Relaxed structures: P21/m ZrTe3(001) on P63mc MoN(10-10)

3 cells of ZrTe3(001) on 2 of MoN(10-10), with [100] along [0001]; the film is strained by −3.8% and −4.7% in the plane and +2.7% along its normal. The learned potential PET-MAD placed the film on the substrate, for up to three pairs of terminations. DFT then relaxed up to 6 Å on each side of the interface, with the rest of the substrate held and the rest of the film rigid, and the same atoms of each slab alone.

The interface (48 Mo, 48 N, 36 Te and 12 Zr atoms), relaxed in r2SCAN+rVV10:
144
Lattice="5.6371 0 0 0 11.4666 0 0 0 48" pbc="T T F"
N 4.214 1.425 7.341
N 4.211 4.296 7.342
N 4.214 7.158 7.341
N 4.211 10.029 7.342
Mo 2.943 5.731 8.043
Mo 2.943 11.464 8.043
Mo 2.887 2.859 8.127
Mo 5.54 2.867 8.076
Mo 5.578 5.729 8.128
Mo 2.887 8.592 8.127
Mo 5.54 8.6 8.076
Mo 5.578 11.462 8.128
N 1.404 1.426 8.557
N 1.407 4.297 8.555
N 1.404 7.159 8.557
N 1.407 10.03 8.555
N 4.151 5.726 9.644
N 4.151 11.459 9.644
N 4.276 2.859 9.658
N 4.276 8.592 9.658
Mo 0.027 1.347 10.38
Mo 2.785 1.515 10.438
Mo 2.787 4.21 10.44
Mo 0.027 4.372 10.378
Mo 0.027 7.081 10.38
Mo 2.785 7.248 10.438
Mo 2.787 9.943 10.44
Mo 0.027 10.106 10.378
N 1.301 2.862 11.25
N 1.45 5.728 11.252
N 1.301 8.595 11.25
N 1.45 11.461 11.252
N 4.258 1.433 12.068
N 4.256 4.3 12.067
N 4.258 7.166 12.068
N 4.256 10.033 12.067
Mo 2.828 2.867 12.79
Mo 2.828 8.6 12.79
Mo 2.793 0 12.923
Mo 5.612 0 12.923
Mo 2.793 5.733 12.923
Mo 5.612 5.733 12.923
Mo 0.01 2.867 13.057
Mo 0.01 8.6 13.057
N 1.456 1.432 13.75
N 1.456 4.301 13.75
N 1.456 7.165 13.75
N 1.456 10.035 13.75
N 4.275 0 14.577
N 4.097 2.867 14.578
N 4.275 5.733 14.577
N 4.097 8.6 14.578
Mo 0.01 1.549 15.339
Mo 0.01 4.184 15.339
Mo 0.01 7.282 15.339
Mo 0.01 9.918 15.339
Mo 2.828 1.318 15.473
Mo 2.828 4.416 15.473
Mo 2.828 7.051 15.473
Mo 2.828 10.149 15.473
N 1.288 -0.001 16.232
N 1.276 5.732 16.247
N 1.462 2.87 16.257
N 1.464 8.597 16.253
N 4.271 1.452 17.061
N 4.261 4.3 17.063
N 4.283 7.17 17.065
N 4.248 10.019 17.057
Mo 2.827 0.02 17.811
Mo 2.809 2.867 17.923
Mo 5.605 2.887 17.932
Mo 2.843 5.751 17.866
Mo 2.808 8.574 17.92
Mo 5.605 8.626 17.927
Mo 5.623 5.713 18.003
Mo 5.618 11.446 17.977
N 1.411 1.431 18.641
N 1.437 10.037 18.642
N 1.434 4.309 18.689
N 1.409 7.162 18.681
N 4.118 11.463 19.594
N 4.295 2.868 19.709
N 4.148 5.73 19.68
N 4.296 8.595 19.692
Mo 0.04 1.325 20.215
Mo 2.734 1.564 20.214
Mo 0.056 4.387 20.223
Mo 0.055 7.069 20.216
Mo 2.734 9.885 20.222
Mo 0.038 10.136 20.216
Mo 2.737 4.19 20.33
Mo 2.74 7.272 20.323
N 1.56 11.463 20.926
N 1.317 2.818 20.954
N 1.434 5.739 21.013
N 1.311 8.643 20.953
Te 5.215 0.022 22.769
Te 3.309 7.627 23.218
Te 3.258 3.886 23.259
Te 0.37 3.832 23.74
Te 0.396 7.707 23.766
Te 2.742 0.031 23.927
Zr 4.428 1.967 25.318
Zr 4.503 5.769 25.293
Zr 4.431 9.571 25.314
Te 1.612 1.961 26.494
Te 1.668 5.769 26.491
Te 1.612 9.58 26.495
Te 4.452 0.032 27.534
Te 4.435 3.853 27.541
Te 4.436 7.68 27.54
Zr 1.624 0.036 28.745
Zr 1.624 3.858 28.745
Zr 1.624 7.68 28.745
Te 0.216 1.944 30.467
Te 2.999 1.951 30.517
Te 0.216 5.767 30.467
Te 2.999 5.773 30.517
Te 0.216 9.589 30.467
Te 2.999 9.595 30.517
Te 1.527 0.015 33.947
Te 4.389 0.052 33.88
Te 1.527 3.837 33.947
Te 4.389 3.874 33.88
Te 1.527 7.66 33.947
Te 4.389 7.696 33.88
Zr 0.119 1.94 35.661
Zr 0.119 5.762 35.661
Zr 0.119 9.584 35.661
Te 2.938 1.949 36.869
Te 2.938 5.771 36.869
Te 2.938 9.593 36.869
Te 0.114 0.028 37.912
Te 0.114 3.85 37.912
Te 0.114 7.673 37.912
Zr 2.935 0.036 39.131
Zr 2.935 3.858 39.131
Zr 2.935 7.681 39.131
Te 1.525 1.94 40.839
Te 1.525 5.763 40.839
Te 1.525 9.585 40.839
Te 4.325 1.953 40.87
Te 4.325 5.776 40.87
Te 4.325 9.598 40.87

The strained slab of P21/m ZrTe3(001) alone (36 Te and 12 Zr atoms), relaxed in r2SCAN+rVV10:
48
Lattice="5.6371 0 0 0 11.4666 0 0 0 30.72" pbc="T T F"
Te 2.822 0.471 6.692
Te 5.604 0.455 6.692
Te 2.844 4.297 6.656
Te 5.624 4.275 6.726
Te 2.8 8.118 6.729
Te 5.58 8.097 6.652
Zr 4.214 2.374 8.472
Zr 4.213 6.196 8.472
Zr 4.212 10.019 8.473
Te 1.397 2.374 9.661
Te 1.396 6.197 9.661
Te 1.395 10.019 9.661
Te 4.213 0.464 10.713
Te 4.212 4.286 10.713
Te 4.214 8.108 10.713
Zr 1.395 0.463 11.906
Zr 1.395 4.285 11.906
Zr 1.395 8.108 11.906
Te 5.625 2.372 13.627
Te 5.625 6.194 13.627
Te 5.625 10.016 13.627
Te 2.77 2.378 13.678
Te 2.77 6.2 13.678
Te 2.77 10.023 13.678
Te 4.16 0.479 17.041
Te 4.16 4.301 17.041
Te 4.16 8.123 17.041
Te 1.298 0.443 17.108
Te 1.298 4.265 17.108
Te 1.298 8.087 17.108
Zr 5.528 2.367 18.822
Zr 5.528 6.189 18.822
Zr 5.528 10.011 18.822
Te 2.709 2.376 20.03
Te 2.709 6.198 20.03
Te 2.709 10.02 20.03
Te 5.522 0.456 21.073
Te 5.522 4.278 21.073
Te 5.522 8.1 21.073
Zr 2.706 0.464 22.292
Zr 2.706 4.286 22.292
Zr 2.706 8.108 22.292
Te 1.296 2.368 24
Te 4.097 2.381 24.03
Te 1.296 6.19 24
Te 4.097 6.203 24.03
Te 1.296 10.012 24
Te 4.097 10.025 24.03

The interface (48 Mo, 48 N, 36 Te and 12 Zr atoms), relaxed in r2SCAN+rVV10:
144
Lattice="5.6371 0 0 0 11.4666 0 0 0 48" pbc="T T F"
N 4.26 2.861 7.348
N 4.222 5.728 7.337
N 4.26 8.595 7.348
N 4.222 11.462 7.337
Mo 5.546 1.385 8.088
Mo 2.896 1.468 8.101
Mo 2.896 4.26 8.101
Mo 5.545 4.346 8.087
Mo 5.546 7.118 8.088
Mo 2.896 7.201 8.101
Mo 2.896 9.994 8.101
Mo 5.545 10.079 8.087
N 1.39 2.864 8.565
N 1.437 5.729 8.569
N 1.39 8.597 8.565
N 1.437 11.463 8.569
N 4.235 1.429 9.651
N 4.244 4.292 9.65
N 4.235 7.162 9.651
N 4.244 10.026 9.65
Mo 2.782 2.87 10.348
Mo 2.782 8.604 10.348
Mo 0.046 0 10.382
Mo 0.046 5.734 10.382
Mo 2.799 5.723 10.386
Mo 2.799 11.456 10.386
Mo 0.021 2.856 10.464
Mo 0.021 8.589 10.464
N 1.449 1.425 11.255
N 1.438 4.301 11.255
N 1.449 7.159 11.255
N 1.438 10.034 11.255
N 4.111 2.866 12.077
N 4.286 5.732 12.065
N 4.111 8.599 12.077
N 4.286 11.466 12.065
Mo 0.01 1.549 12.86
Mo 0.01 4.184 12.86
Mo 0.01 7.282 12.86
Mo 0.01 9.918 12.86
Mo 2.828 1.318 12.994
Mo 2.828 4.416 12.994
Mo 2.828 7.051 12.994
Mo 2.828 10.149 12.994
N 1.278 0 13.754
N 1.456 2.867 13.756
N 1.278 5.733 13.754
N 1.456 8.6 13.756
N 4.275 1.435 14.583
N 4.275 4.299 14.583
N 4.275 7.168 14.583
N 4.275 10.032 14.583
Mo 2.828 0 15.276
Mo 2.828 5.733 15.276
Mo 2.793 2.867 15.409
Mo 5.612 2.867 15.409
Mo 2.793 8.6 15.409
Mo 5.612 8.6 15.409
Mo 0.01 0 15.543
Mo 0.01 5.733 15.543
N 1.442 4.29 16.227
N 1.456 1.431 16.261
N 1.462 7.167 16.253
N 1.446 10.022 16.267
N 4.269 2.824 17.054
N 4.122 5.714 17.055
N 4.267 8.585 17.062
N 4.129 11.432 17.074
Mo 5.634 1.331 17.906
Mo 2.844 4.195 17.919
Mo 0.003 4.327 17.855
Mo 5.63 7.063 17.881
Mo 0.003 10.064 17.91
Mo 2.852 1.461 17.965
Mo 2.845 7.22 17.957
Mo 2.851 9.945 17.989
N 1.353 2.836 18.646
N 1.462 5.701 18.626
N 1.352 8.567 18.682
N 1.456 11.435 18.682
N 4.18 4.298 19.585
N 4.293 1.437 19.738
N 4.309 7.168 19.694
N 4.183 10.039 19.775
Mo 2.769 2.809 20.177
Mo 0.067 5.623 20.229
Mo 2.752 5.825 20.18
Mo 2.749 0.071 20.255
Mo 0.084 2.991 20.277
Mo 2.758 8.518 20.266
Mo 0.092 8.706 20.271
Mo 0.098 11.414 20.291
N 1.556 4.311 20.943
N 1.321 7.115 20.928
N 1.374 1.48 20.954
N 1.471 10.006 21.002
Te 5.032 4.235 22.796
Te 3.087 7.989 23.226
Te 5.521 0.321 23.418
Te 2.718 0.259 23.579
Te 0.164 7.98 23.75
Te 2.524 4.103 23.878
Zr 4.136 2.163 25.311
Zr 4.184 6.059 25.282
Zr 4.204 9.86 25.295
Te 1.311 2.203 26.466
Te 1.351 6.039 26.466
Te 1.372 9.864 26.483
Te 4.153 0.297 27.537
Te 4.17 4.128 27.511
Te 4.159 7.936 27.522
Zr 1.341 0.297 28.726
Zr 1.341 4.12 28.726
Zr 1.341 7.942 28.726
Te 2.748 2.206 30.447
Te 2.748 6.028 30.447
Te 2.748 9.85 30.447
Te 5.602 2.212 30.498
Te 5.602 6.034 30.498
Te 5.602 9.857 30.498
Te 1.437 0.277 33.927
Te 4.213 0.313 33.861
Te 1.437 4.099 33.927
Te 4.213 4.135 33.861
Te 1.437 7.921 33.927
Te 4.213 7.958 33.861
Zr 2.845 2.201 35.642
Zr 2.845 6.023 35.642
Zr 2.845 9.845 35.642
Te 0.027 2.21 36.85
Te 0.027 6.032 36.85
Te 0.027 9.854 36.85
Te 2.85 0.29 37.892
Te 2.85 4.112 37.892
Te 2.85 7.934 37.892
Zr 0.029 0.298 39.111
Zr 0.029 4.12 39.111
Zr 0.029 7.942 39.111
Te 1.439 2.202 40.819
Te 4.276 2.215 40.85
Te 1.439 6.024 40.819
Te 4.276 6.037 40.85
Te 1.439 9.846 40.819
Te 4.276 9.859 40.85
